Relaxed point defects in GeSi2ZnLi6Te2Se8 (P21)

Each is one defect in a periodic cell, named by the atoms that it adds and removes. Nearby atoms may have rearranged, and its site needn't be the most stable one. Unless it was free, the lattice is the bulk crystal's, which may come from another functional.

Ge in place of one Li atom (Ge5Li23Se32Si8Te8Zn4, charge +3), loosely relaxed in r2SCAN+rVV10:
80
Lattice="3.4449 6.643 -10.4202 3.4449 -6.643 -10.4202 -13.8463 0 -0.0208" pbc="T T T"
Se -6.376 0.018 -19.938
Se 0.542 0.113 -19.649
Ge -7.405 0.894 -18.081
Te 3.965 0.008 -17.872
Se -2.871 0.075 -17.634
Zn -0.525 0.833 -17.545
Li -6.363 -2.82 -15.86
Te -6.332 -0.054 -15.856
Si -3.91 0.835 -15.774
Se -3.996 3.109 -15.768
Si 0.358 -2.495 -15.502
Se 0.443 -0.224 -15.537
Li 2.765 0.497 -15.456
Te 2.792 3.24 -15.47
Te 2.801 -3.328 -15.372
Zn -3.08 -2.477 -13.796
Se -3.152 -0.008 -13.808
Zn -3.038 4.168 -13.787
Se -0.719 -3.245 -13.663
Se -0.671 3.402 -13.664
Li -0.771 0.852 -13.632
Te -7.546 -3.319 -13.387
Te -7.439 3.24 -13.404
Li -7.509 0.479 -13.344
Ge 3.984 4.121 -13.343
Se 3.802 -0.052 -13.2
Ge 3.832 -2.539 -13.109
Se -4.102 -3.232 -11.682
Se -4.057 3.453 -11.655
Li -4.011 -5.806 -11.5
Li 0.425 -2.577 -11.517
Li -4.062 0.891 -11.546
Li 0.407 4.216 -11.532
Se 2.855 3.274 -11.351
Li 2.506 -5.827 -11.312
Se 2.772 -3.27 -11.251
Si -6.206 -2.42 -11.323
Se -6.297 -0.188 -11.348
Se 0.409 0.088 -11.306
Ge 2.695 0.878 -11.297
Si -6.175 4.273 -11.348
Si -0.782 -5.716 -9.516
Se -0.714 -3.479 -9.515
Se -7.066 -3.312 -9.477
Li -9.471 -2.664 -9.478
Se -9.856 0.054 -9.498
Se -0.601 3.202 -9.498
Se -7.046 3.372 -9.502
Li -7.446 -5.817 -9.401
Li -2.991 -2.52 -9.403
Se -2.752 0.102 -9.358
Li -7.353 0.922 -9.422
Si -0.669 1.002 -9.394
Li -9.408 4.184 -9.383
Li -2.929 4.193 -9.396
Se -10.862 -3.426 -7.556
Li 0.609 -2.885 -7.56
Se -10.91 3.29 -7.566
Ge -10.944 0.997 -7.544
Li 0.558 3.915 -7.457
Te 0.519 -0.045 -7.383
Li -6.181 -2.487 -7.277
Se -6.269 0.079 -7.275
Li -6.125 4.173 -7.302
Zn -3.897 0.809 -7.175
Se -3.744 3.28 -7.065
Se -3.801 -3.338 -7.049
Li -9.799 -2.876 -5.46
Te -9.728 -0.062 -5.505
Si -7.306 0.864 -5.412
Se -7.442 3.13 -5.403
Si -3.068 -2.481 -5.1
Se -2.976 -0.21 -5.143
Li -0.636 0.504 -4.886
Se -6.619 -0.007 -3.449
Li -4.233 0.824 -3.163
Li -11.034 0.476 -2.955
Se 0.421 -0.221 -2.793
Se -9.735 -0.153 -0.977
Se -3.331 0.038 -0.942

Ge in place of one Li atom (Ge5Li23Se32Si8Te8Zn4, charge +1), loosely relaxed in r2SCAN+rVV10:
80
Lattice="3.4449 6.643 -10.4202 3.4449 -6.643 -10.4202 -13.8463 0 -0.0208" pbc="T T T"
Se -6.378 0.054 -19.979
Se 0.55 0.081 -19.635
Ge -7.423 0.891 -18.116
Te 3.977 -0.063 -17.869
Se -2.845 0.091 -17.665
Zn -0.485 0.84 -17.522
Li -6.387 -2.835 -15.878
Te -6.337 -0.053 -15.904
Si -3.936 0.834 -15.826
Se -3.994 3.114 -15.772
Si 0.393 -2.478 -15.485
Se 0.489 -0.202 -15.512
Te 2.824 3.282 -15.463
Te 2.821 -3.348 -15.391
Li 2.834 0.525 -15.429
Se -3.179 -0.005 -13.879
Zn -3.04 -2.466 -13.783
Zn -3.035 4.145 -13.759
Se -0.698 -3.275 -13.675
Li -0.843 0.919 -13.688
Se -0.656 3.428 -13.64
Te -7.524 -3.326 -13.39
Li -7.441 0.534 -13.361
Te -7.444 3.296 -13.428
Se 3.959 -0.022 -13.275
Ge 3.954 4.204 -13.281
Ge 3.878 -2.407 -13.161
Se -4.069 -3.214 -11.66
Se -4.073 3.402 -11.643
Li -3.998 -5.784 -11.463
Li 0.354 -2.512 -11.499
Se -0.425 -0.131 -11.487
Li -3.911 0.782 -11.465
Li 0.519 4.162 -11.481
Li 2.538 -5.699 -11.37
Se -6.238 -0.17 -11.364
Se 2.896 3.258 -11.409
Si -6.181 4.262 -11.36
Se 2.771 -3.105 -11.289
Si -6.189 -2.401 -11.339
Ge 2.582 0.645 -11.202
Si -0.893 0.879 -9.559
Se -0.686 3.098 -9.573
Si -0.76 -5.767 -9.493
Se -0.703 -3.538 -9.495
Se -7.054 -3.309 -9.497
Se -7.087 3.418 -9.506
Li -9.514 4.175 -9.492
Li -7.445 -5.815 -9.421
Li -9.468 -2.542 -9.449
Li -2.949 -2.46 -9.39
Se -9.495 0.06 -9.376
Li -7.159 0.955 -9.351
Li -2.942 4.154 -9.389
Se -2.986 0.108 -9.083
Se -10.882 -3.431 -7.559
Li 0.594 -2.848 -7.552
Te 0.592 -0.067 -7.613
Ge -10.813 0.929 -7.639
Se -10.892 3.242 -7.588
Li 0.545 3.78 -7.551
Li -6.173 -2.495 -7.287
Li -6.172 4.173 -7.281
Se -6.275 0.063 -7.147
Se -3.789 -3.322 -7.024
Zn -3.949 0.858 -6.963
Se -3.782 3.32 -7.027
Li -9.788 -2.818 -5.48
Te -9.8 -0.03 -5.42
Se -7.466 3.112 -5.352
Si -7.376 0.838 -5.333
Si -3.035 -2.466 -5.071
Li -0.511 0.445 -5.095
Se -2.906 -0.192 -5.029
Se -6.616 -0.019 -3.385
Li -4.228 0.797 -3.107
Se 0.42 -0.124 -2.889
Li -11.051 0.52 -2.902
Se -9.706 -0.155 -0.975
Se -3.286 0.009 -0.915

Ge in place of one Li atom (Ge5Li23Se32Si8Te8Zn4, charge +2, atomic moments summing to 0.7 μB), loosely relaxed in r2SCAN+rVV10:
80
Lattice="3.4449 6.643 -10.4202 3.4449 -6.643 -10.4202 -13.8463 0 -0.0208" pbc="T T T"
Se -6.365 0.046 -19.942
Se 0.551 0.097 -19.642
Ge -7.409 0.9 -18.088
Te 3.976 -0.022 -17.874
Se -2.857 0.076 -17.631
Zn -0.503 0.827 -17.531
Li -6.372 -2.827 -15.871
Te -6.331 -0.052 -15.866
Si -3.916 0.832 -15.779
Se -3.999 3.107 -15.763
Si 0.378 -2.495 -15.498
Se 0.459 -0.22 -15.518
Li 2.793 0.506 -15.461
Te 2.806 -3.353 -15.41
Te 2.809 3.266 -15.438
Zn -3.068 -2.485 -13.791
Se -3.165 -0.015 -13.814
Zn -3.035 4.159 -13.774
Se -0.709 -3.254 -13.666
Se -0.669 3.401 -13.651
Li -0.795 0.849 -13.612
Te -7.509 -3.347 -13.398
Li -7.475 0.513 -13.357
Te -7.466 3.284 -13.407
Se 3.916 -0.089 -13.312
Ge 3.955 4.223 -13.292
Ge 3.878 -2.502 -13.175
Se -4.085 -3.224 -11.665
Se -4.065 3.436 -11.649
Li -4 -5.799 -11.488
Li 0.419 -2.569 -11.505
Li -4.055 0.867 -11.517
Li 0.435 4.207 -11.506
Si -6.182 4.267 -11.352
Li 2.534 -5.787 -11.345
Se 2.799 -3.228 -11.31
Si -6.204 -2.422 -11.335
Se -6.3 -0.189 -11.345
Se 0.169 0.002 -11.344
Ge 2.671 0.853 -11.326
Se 2.875 3.411 -11.343
Si -0.769 -5.731 -9.506
Se -0.71 -3.497 -9.503
Se -7.063 -3.316 -9.487
Li -9.481 -2.629 -9.479
Si -0.748 0.937 -9.452
Se -0.638 3.148 -9.52
Se -7.059 3.382 -9.501
Li -7.436 -5.816 -9.397
Li -2.984 -2.513 -9.382
Se -9.755 0.023 -9.443
Li -7.341 0.924 -9.397
Li -9.437 4.196 -9.401
Li -2.932 4.171 -9.389
Se -2.854 0.091 -9.275
Se -10.873 -3.422 -7.552
Ge -10.902 0.948 -7.576
Se -10.906 3.253 -7.572
Li 0.595 -2.876 -7.54
Li 0.556 3.864 -7.497
Te 0.527 -0.062 -7.442
Li -6.187 -2.491 -7.279
Li -6.148 4.17 -7.292
Se -6.284 0.074 -7.239
Zn -3.921 0.825 -7.122
Se -3.771 3.296 -7.052
Se -3.805 -3.343 -7.034
Li -9.801 -2.855 -5.456
Te -9.757 -0.057 -5.454
Si -7.339 0.846 -5.384
Se -7.453 3.117 -5.384
Si -3.056 -2.486 -5.085
Se -2.971 -0.212 -5.114
Li -0.621 0.497 -4.979
Se -6.609 -0.012 -3.427
Li -4.226 0.822 -3.151
Se 0.443 -0.109 -2.868
Li -11.014 0.499 -2.931
Se -9.719 -0.154 -0.963
Se -3.317 0.039 -0.936

Ge in place of one Zn atom (Ge5Li24Se32Si8Te8Zn3, charge +2), loosely relaxed in r2SCAN+rVV10:
80
Lattice="3.4449 6.643 -10.4202 3.4449 -6.643 -10.4202 -13.8463 0 -0.0208" pbc="T T T"
Se -6.337 0.035 -19.94
Se 0.533 0.108 -19.516
Ge -7.334 0.935 -18.095
Te 4.053 -0.073 -17.863
Se -2.811 0.11 -17.639
Ge -0.517 0.822 -17.48
Te -6.253 -0.072 -15.88
Li -6.379 -2.886 -15.844
Si -3.908 0.886 -15.696
Se -3.961 3.142 -15.741
Te 2.814 -3.345 -15.46
Si 0.411 -2.561 -15.524
Se 0.49 -0.165 -15.55
Li 2.92 0.513 -15.472
Te 2.853 3.265 -15.417
Zn -3.034 -2.51 -13.787
Se -3.077 -0.016 -13.821
Zn -3.007 4.197 -13.731
Se -0.638 -3.174 -13.632
Se -0.645 3.405 -13.59
Li -0.74 0.876 -13.464
Te -7.538 -3.35 -13.408
Te -7.507 3.27 -13.404
Se 3.825 -0.11 -13.317
Li -7.615 0.472 -13.349
Ge 3.849 -2.428 -13.176
Ge 3.899 4.238 -13.161
Se -4.083 -3.235 -11.687
Se -4.066 3.426 -11.652
Li -4.028 -5.784 -11.618
Li -4.008 0.846 -11.489
Li 2.491 -5.894 -11.366
Se 2.825 -3.349 -11.353
Li 0.511 -2.479 -11.382
Si -6.216 -2.398 -11.392
Se -6.271 -0.172 -11.402
Si -6.206 4.229 -11.378
Li 0.505 4.175 -11.398
Se 0.148 -0.007 -11.325
Li 2.569 0.836 -11.336
Se 2.838 3.369 -11.335
Li -7.461 -5.739 -9.545
Se -7.058 -3.287 -9.523
Li -9.517 -2.509 -9.509
Li -2.97 -2.473 -9.505
Se -9.791 0.019 -9.506
Li -7.457 0.871 -9.453
Si -0.753 0.891 -9.491
Se -0.736 3.126 -9.513
Se -7.076 3.363 -9.516
Li -9.509 4.137 -9.482
Si -0.69 -5.681 -9.385
Se -0.692 -3.473 -9.39
Li -3.02 4.041 -9.364
Se -2.897 0.076 -9.231
Ge -10.824 0.913 -7.675
Se -10.856 3.233 -7.556
Li 0.608 3.766 -7.579
Se -10.818 -3.402 -7.528
Li 0.661 -2.761 -7.472
Te 0.547 -0.009 -7.441
Li -6.278 -2.444 -7.328
Se -6.328 0.089 -7.255
Li -6.219 4.096 -7.31
Zn -3.975 0.78 -7.145
Se -3.827 -3.411 -7
Se -3.856 3.285 -7.03
Li -9.792 -2.801 -5.402
Te -9.783 -0.03 -5.416
Si -7.379 0.831 -5.382
Se -7.45 3.115 -5.354
Se -2.973 -0.272 -5.151
Si -2.978 -2.535 -4.987
Li -0.614 0.487 -5.016
Se -6.535 0.012 -3.447
Li -4.174 0.888 -3.189
Se 0.421 -0.092 -2.89
Li -11.038 0.508 -2.914
Se -9.69 -0.182 -0.979
Se -3.546 0.004 -0.88

Ge in place of one Zn atom (Ge5Li24Se32Si8Te8Zn3, charge +1, atomic moments summing to 0.7 μB), relaxed in r2SCAN+rVV10:
80
Lattice="3.4449 6.643 -10.4202 3.4449 -6.643 -10.4202 -13.8463 0 -0.0208" pbc="T T T"
Se -6.353 0.014 -19.912
Se 0.587 0.043 -19.701
Ge -7.382 0.908 -18.077
Te 4.005 -0.062 -17.877
Se -2.946 0.05 -17.65
Ge -0.523 0.846 -17.542
Li -6.38 -2.851 -15.848
Te -6.349 -0.058 -15.83
Se -3.992 3.105 -15.757
Si -3.966 0.837 -15.733
Si 0.419 -2.551 -15.466
Se 0.502 -0.233 -15.486
Li 2.878 0.518 -15.454
Te 2.829 -3.382 -15.431
Te 2.818 3.295 -15.437
Zn -3.032 -2.507 -13.763
Se -3.107 -0.022 -13.837
Zn -3.026 4.158 -13.754
Se -0.662 -3.237 -13.605
Se -0.654 3.425 -13.646
Li -0.748 0.876 -13.521
Te -7.514 -3.363 -13.4
Te -7.501 3.277 -13.405
Se 3.865 -0.1 -13.322
Li -7.6 0.5 -13.306
Ge 3.871 -2.42 -13.177
Ge 3.897 4.224 -13.184
Se -4.08 -3.232 -11.652
Se -4.071 3.413 -11.653
Li -4.02 -5.796 -11.578
Li -3.997 0.834 -11.5
Li 2.575 -5.844 -11.37
Li 0.491 -2.471 -11.41
Si -6.212 -2.408 -11.366
Se -6.26 -0.179 -11.375
Li 2.566 0.812 -11.352
Se 2.842 3.348 -11.355
Si -6.204 4.223 -11.37
Li 0.502 4.163 -11.446
Se 2.829 -3.307 -11.344
Se 0.126 0.015 -11.346
Li -7.478 -5.759 -9.487
Si -0.695 -5.735 -9.483
Se -0.695 -3.514 -9.452
Se -7.076 -3.296 -9.507
Li -9.525 -2.51 -9.491
Li -2.943 -2.443 -9.454
Se -9.785 0.024 -9.503
Si -0.75 0.91 -9.499
Se -0.697 3.142 -9.511
Se -7.076 3.349 -9.513
Li -9.517 4.122 -9.486
Li -7.445 0.861 -9.43
Li -2.988 4.056 -9.361
Se -2.89 0.112 -9.217
Ge -10.832 0.905 -7.67
Se -10.849 -3.422 -7.533
Li 0.625 -2.803 -7.508
Te 0.549 -0.032 -7.462
Se -10.865 3.223 -7.55
Li 0.599 3.789 -7.542
Li -6.278 -2.43 -7.308
Li -6.213 4.1 -7.291
Se -6.306 0.108 -7.232
Zn -3.942 0.822 -7.1
Se -3.842 -3.195 -7.04
Se -3.831 3.308 -7.002
Li -9.803 -2.818 -5.418
Te -9.776 -0.046 -5.425
Si -7.376 0.833 -5.369
Se -7.458 3.113 -5.333
Se -2.938 -0.166 -5.085
Si -3.009 -2.438 -5.043
Li -0.559 0.483 -5.011
Se -6.567 -0.015 -3.431
Li -4.207 0.855 -3.137
Se 0.468 -0.103 -2.888
Li -10.998 0.495 -2.913
Se -9.698 -0.187 -0.948
Se -3.331 0.016 -0.932

Ge in place of one Si atom (Ge5Li24Se32Si7Te8Zn4, charge -2), loosely relaxed in r2SCAN+rVV10:
80
Lattice="3.4449 6.643 -10.4202 3.4449 -6.643 -10.4202 -13.8463 0 -0.0208" pbc="T T T"
Se 0.521 0.151 -19.823
Se -6.248 0.05 -19.704
Te 3.809 0.043 -18.136
Ge -7.543 0.847 -17.958
Se -2.612 0.002 -17.719
Zn -0.387 0.783 -17.572
Li -6.362 -2.807 -15.862
Ge -4.236 0.732 -15.941
Te -7.458 -0.363 -15.717
Se 0.709 -0.176 -15.573
Si 0.473 -2.438 -15.516
Te 2.881 -3.346 -15.387
Li 3.281 0.238 -15.432
Te 2.849 3.191 -15.426
Se -3.105 0.033 -13.812
Zn -3.014 4.206 -13.83
Se -0.619 -3.17 -13.673
Zn -3.005 -2.342 -13.717
Li -0.758 0.81 -13.691
Se -0.636 3.405 -13.667
Te -7.457 3.25 -13.446
Te -7.503 -3.332 -13.337
Ge 3.932 4.202 -13.237
Ge 3.86 -2.438 -13.067
Li -7.744 0.524 -13.14
Se 3.694 -0.13 -13.031
Se -4.047 3.46 -11.664
Li -4.125 -5.778 -11.565
Se -4.095 -3.221 -11.636
Li -3.986 0.844 -11.609
Li 0.566 -2.379 -11.526
Li 0.487 4.169 -11.477
Se 0.146 0.109 -11.355
Si -6.198 4.209 -11.39
Li 2.685 -5.997 -11.252
Se 2.814 -3.435 -11.294
Si -6.206 -2.399 -11.299
Se -6.255 -0.166 -11.293
Se 2.883 3.417 -11.346
Li 2.518 0.907 -11.123
Si -0.806 -5.694 -9.745
Se -0.738 -3.45 -9.716
Se -7.085 -3.302 -9.461
Si -0.742 0.938 -9.49
Se -7.072 3.31 -9.539
Li -9.488 4.173 -9.452
Li -9.575 -2.653 -9.393
Li -2.974 -2.438 -9.399
Se -9.79 -0.084 -9.43
Li -7.469 0.828 -9.364
Se -0.618 3.17 -9.426
Li -2.905 4.214 -9.411
Li -7.279 -5.843 -9.292
Se -2.89 0.152 -9.253
Li 0.5 -2.938 -7.633
Ge -10.84 0.837 -7.619
Se -10.839 3.148 -7.555
Te 0.525 -0.099 -7.459
Se -10.953 -3.453 -7.439
Li 0.676 3.949 -7.446
Li -6.145 -2.465 -7.256
Li -6.122 4.176 -7.35
Se -6.286 0.129 -7.189
Se -3.739 -3.349 -7.058
Zn -3.915 0.846 -7.113
Se -3.734 3.317 -7.041
Li -9.709 -2.777 -5.454
Se -7.391 -3.398 -5.359
Te -9.749 -0.015 -5.356
Si -7.337 0.904 -5.326
Se -7.403 3.179 -5.325
Si -2.991 -2.522 -5.093
Se -2.914 -0.233 -5.147
Li -0.577 0.524 -5.037
Se -6.52 0.07 -3.385
Li -4.14 0.92 -3.243
Se 0.448 -0.116 -2.931
Li -11.052 0.552 -2.926
Se -3.255 0.039 -1.108
Se -9.801 -0.205 -0.991

Ge in place of one Si atom (Ge5Li24Se32Si7Te8Zn4, charge -1, atomic moments summing to 0.6 μB), relaxed in r2SCAN+rVV10:
80
Lattice="3.4449 6.643 -10.4202 3.4449 -6.643 -10.4202 -13.8463 0 -0.0208" pbc="T T T"
Se -6.301 0.055 -19.847
Se 0.569 0.097 -19.711
Te 3.939 -0.035 -17.955
Ge -7.44 0.882 -18.028
Se -2.73 -0.003 -17.757
Zn -0.471 0.785 -17.565
Li -6.368 -2.835 -15.856
Te -6.682 -0.148 -15.779
Ge -3.997 0.807 -15.808
Si 0.431 -2.484 -15.504
Se 0.531 -0.21 -15.545
Li 2.914 0.438 -15.453
Te 2.846 -3.358 -15.426
Te 2.811 3.244 -15.433
Zn -3.041 4.218 -13.795
Zn -2.999 -2.437 -13.698
Se -3.056 -0.023 -13.717
Se -0.676 3.404 -13.658
Se -0.625 -3.235 -13.647
Li -0.72 0.825 -13.571
Te -7.499 -3.352 -13.386
Te -7.494 3.27 -13.429
Li -7.663 0.511 -13.265
Ge 3.885 -2.425 -13.165
Se 3.81 -0.107 -13.25
Ge 3.901 4.221 -13.219
Se -4.075 3.441 -11.66
Se -4.094 -3.247 -11.61
Li -4.056 -5.813 -11.498
Li 0.527 -2.448 -11.477
Li -3.995 0.843 -11.517
Li 0.47 4.156 -11.483
Se -6.266 -0.178 -11.36
Se 2.845 3.395 -11.358
Si -6.215 4.221 -11.378
Li 2.633 -5.894 -11.335
Se 2.842 -3.344 -11.347
Si -6.214 -2.412 -11.337
Se 0.187 0.044 -11.333
Li 2.586 0.865 -11.287
Si -0.75 -5.742 -9.579
Se -0.697 -3.504 -9.579
Se -7.106 -3.276 -9.485
Li -9.565 -2.547 -9.451
Se -9.784 0 -9.472
Si -0.74 0.906 -9.5
Se -0.68 3.14 -9.491
Se -7.098 3.322 -9.535
Li -9.516 4.166 -9.477
Li -7.37 -5.793 -9.371
Li -2.956 -2.491 -9.371
Li -7.436 0.83 -9.398
Li -2.958 4.167 -9.389
Se -2.877 0.097 -9.229
Li 0.536 -2.852 -7.556
Ge -10.829 0.893 -7.641
Se -10.927 -3.429 -7.515
Te 0.546 -0.048 -7.452
Se -10.862 3.211 -7.55
Li 0.612 3.839 -7.524
Li -6.182 -2.445 -7.284
Li -6.172 4.135 -7.326
Se -6.291 0.127 -7.197
Zn -3.918 0.83 -7.106
Se -3.805 -3.36 -7.045
Se -3.783 3.299 -7.035
Li -9.794 -2.795 -5.452
Se -7.44 -3.366 -5.352
Te -9.754 -0.017 -5.397
Si -7.345 0.883 -5.329
Se -7.42 3.158 -5.308
Si -3.041 -2.516 -5.089
Se -2.947 -0.233 -5.119
Li -0.603 0.51 -5.029
Se -6.539 0.06 -3.38
Li -4.147 0.861 -3.164
Se 0.453 -0.1 -2.931
Li -11.029 0.525 -2.933
Se -9.76 -0.191 -0.983
Se -3.263 0.016 -0.986

Li in place of one Zn atom (Ge10Li61Se80Si20Te20Zn9, charge -1), relaxed in r2SCAN+rVV10:
200
Lattice="10.4014 6.643 10.441 3.4449 13.2859 -10.4202 -13.8463 13.2859 -0.0208" pbc="T T T"
Se -0.695 16.432 -9.513
Se -7.094 23.278 -9.504
Se -9.803 26.617 -9.493
Se -2.871 20.03 -9.223
Ge 2.995 14.199 -7.628
Te 0.523 13.249 -7.466
Se 2.961 16.523 -7.518
Li 0.585 17.119 -7.54
Te 0.539 19.899 -7.465
Se -10.864 23.166 -7.534
Li -6.187 24.114 -7.295
Se -6.288 20.007 -7.213
Se -6.352 26.63 -7.197
Zn -3.93 20.785 -7.104
Se -3.815 16.586 -7.037
Se -3.798 23.237 -7.015
Li 4.057 10.478 -5.412
Te 4.028 13.242 -5.377
Si 6.453 14.085 -5.367
Li 4.043 17.106 -5.42
Te -9.766 19.879 -5.425
Te 4.08 19.887 -5.402
Si -7.358 20.762 -5.361
Se -7.432 16.393 -5.336
Se 6.381 16.378 -5.316
Se -7.433 23.038 -5.341
Se -2.96 13.073 -5.118
Si -3.041 17.44 -5.087
Se -2.963 19.716 -5.108
Se -2.99 26.313 -5.088
Te -0.633 9.915 -5.032
Li -0.603 13.788 -5.021
Te -0.631 16.562 -5.025
Li -0.604 20.431 -5.019
Te -0.631 23.193 -5.019
Si -3.037 24.091 -5.043
Se -6.566 13.267 -3.411
Se 7.23 13.268 -3.389
Se -6.587 19.908 -3.41
Se 7.253 19.908 -3.394
Zn -6.477 17.43 -3.321
Zn 7.38 17.418 -3.344
Zn -6.458 24.09 -3.339
Se -4.106 10.046 -3.232
Se -4.107 16.687 -3.234
Se 9.739 16.713 -3.227
Se -4.124 23.294 -3.213
Li -4.215 27.413 -3.19
Li -4.17 14.115 -3.134
Li -4.201 20.753 -3.14
Te 2.915 9.92 -2.966
Te -10.941 16.576 -2.982
Te 2.915 16.578 -2.966
Te 2.906 23.222 -2.96
Se 0.472 6.561 -2.913
Li 2.858 7.141 -2.888
Se 0.481 13.192 -2.929
Li 2.855 13.801 -2.875
Se 0.476 19.855 -2.917
Li 2.859 20.446 -2.891
Se 0.479 26.491 -2.927
Ge 0.441 4.238 -2.786
Ge 0.448 10.871 -2.789
Ge 0.454 17.534 -2.787
Ge 0.433 24.17 -2.787
Se -7.526 10.05 -1.223
Se 6.319 10.058 -1.195
Se -7.524 16.701 -1.204
Se 6.322 16.709 -1.203
Se 6.324 23.35 -1.2
Li -2.956 10.841 -1.056
Li -7.433 14.109 -1.068
Li 6.395 14.122 -1.061
Li -2.955 17.483 -1.071
Li -7.444 20.761 -1.067
Li 6.396 20.769 -1.064
Li -2.981 24.117 -1.063
Li -0.851 7.465 -0.952
Se -0.612 10.002 -0.952
Se -3.148 13.337 -0.993
Li 10.87 17.462 -1.046
Li -0.846 20.771 -0.954
Se -3.315 26.616 -0.955
Li -0.862 27.403 -0.976
Se -0.623 3.371 -0.949
Se -3.296 6.677 -0.939
Si -9.657 10.872 -0.934
Si 4.188 10.87 -0.908
Se -9.715 13.103 -0.923
Se 4.128 13.103 -0.901
Li -0.763 14.14 -0.948
Se -0.606 16.676 -0.947
Si -9.658 17.517 -0.926
Si 4.193 17.524 -0.915
Se -9.714 19.751 -0.931
Se 4.131 19.757 -0.913
Se -3.287 19.977 -0.933
Se 10.54 19.963 -0.919
Se -0.624 23.313 -0.94
Si 4.191 24.166 -0.913
Se 4.134 26.398 -0.911
Se -0.621 29.945 -0.95
Si -4.175 14.171 0.809
Se -4.111 16.413 0.843
Se 0.622 6.69 0.947
Si -4.186 7.562 0.906
Se -4.121 9.792 0.906
Se 3.296 9.988 0.937
Li 0.856 10.792 0.949
Si 9.657 14.199 0.923
Se 9.713 16.431 0.932
Se -10.557 16.635 0.913
Se 3.302 16.645 0.932
Se 0.626 19.98 0.946
Si 9.649 20.843 0.925
Si -4.182 20.851 0.916
Se -4.123 23.084 0.919
Se 3.299 23.285 0.934
Se 0.617 26.623 0.931
Li 0.866 30.722 0.945
Li 0.855 4.145 0.953
Li -6.38 10.838 1.046
Se 0.65 13.332 0.968
Li 0.86 17.439 0.961
Li 2.973 20.793 1.049
Li 0.855 24.08 0.951
Li 2.975 7.493 1.054
Li 7.451 10.801 1.069
Se -6.259 13.372 1.08
Li -10.882 14.12 1.071
Li 2.985 14.152 1.062
Li -6.37 17.434 1.096
Li 7.447 17.445 1.063
Li 7.445 24.097 1.069
Li 2.97 27.433 1.05
Se 7.524 13.385 1.217
Se -6.309 20.035 1.202
Se 7.515 20.025 1.203
Ge -0.441 7.562 2.782
Ge -0.461 14.193 2.782
Ge -0.436 20.84 2.787
Ge -0.432 27.488 2.776
Se -0.475 9.884 2.905
Li -2.861 10.501 2.895
Te -2.924 13.279 2.929
Se -0.473 16.519 2.908
Li -2.875 17.076 2.857
Li 11 17.115 2.899
Se -0.461 23.163 2.915
Li -2.842 23.763 2.888
Te -2.899 19.882 2.957
Te -2.903 26.544 2.954
Li 4.193 10.807 3.137
Li 4.198 17.447 3.139
Li 4.202 24.09 3.14
Li 4.218 4.137 3.156
Se 4.119 6.724 3.23
Se 4.115 13.37 3.235
Se 4.109 20.009 3.225
Li -7.363 14.112 3.263
Zn 6.479 14.118 3.336
Zn 6.473 20.754 3.323
Zn 6.486 7.468 3.352
Se 6.577 9.958 3.406
Se 6.582 16.595 3.403
Se -7.256 16.66 3.391
Li 0.599 10.47 5.012
Te 0.632 13.249 5.02
Li 0.595 17.096 5.016
Te 0.641 19.877 5.027
Li 0.609 23.747 5.02
Si 3.045 7.477 5.077
Se 2.959 9.759 5.101
Si 3.039 14.12 5.086
Se 2.961 16.399 5.101
Si 3.049 20.758 5.085
Se 7.444 13.083 5.338
Si -6.507 17.496 5.302
Se 7.449 6.494 5.368
Te 9.765 9.926 5.413
Si 7.357 10.804 5.352
Li -4.106 13.775 5.4
Li 9.806 13.781 5.42
Te -4.104 16.58 5.396
Si 7.361 17.439 5.354
Li -4.031 20.432 5.405
Se 3.822 13.277 7.036
Zn 3.923 10.802 7.099
Zn 3.925 17.431 7.112
Se 6.289 10.059 7.21
Li 6.183 7.497 7.309
Li 6.205 14.128 7.301
Li -0.59 13.802 7.534
Te -0.55 16.579 7.459
Se -2.971 19.848 7.515
Li -0.59 20.432 7.546
Ge -3.019 17.523 7.62
Li 7.431 10.827 9.392
Li 2.955 14.124 9.374
Li 9.54 7.47 9.487
